Relaxed crystal structures

BaZnCl4 (Pbcn), relaxed in r2SCAN:
{"group": "Pbcn", "cell": {"a": 6.51, "b": 15.399, "c": 6.866}, "sites": [["Ba", "4c", 0, 0.1286, 0.25], ["Zn", "4c", 0, 0.3897, 0.25], ["Cl", "8d", 0.1498, 0.2993, 0.0278], ["Cl", "8d", 0.2476, 0.0373, 0.9077]]}

Ba2Zn2ClF7 (P21/m), relaxed in r2SCAN:
{"group": "P2_1/m", "cell": {"a": 7.666, "b": 5.797, "c": 8.923, "beta": 106.91}, "sites": [["Ba", "2e", 0.1663, 0.25, 0.4106], ["Ba", "2e", 0.202, 0.25, 0.9269], ["Zn", "2e", 0.6724, 0.25, 0.2662], ["Zn", "2e", 0.6853, 0.25, 0.828], ["Cl", "2e", 0.6202, 0.25, 0.5312], ["F", "2e", 0.7545, 0.25, 0.0677], ["F", "4f", 0.1269, 0.5076, 0.1586], ["F", "4f", 0.1398, 0.5013, 0.6549], ["F", "4f", 0.4929, 0.0024, 0.1701]]}
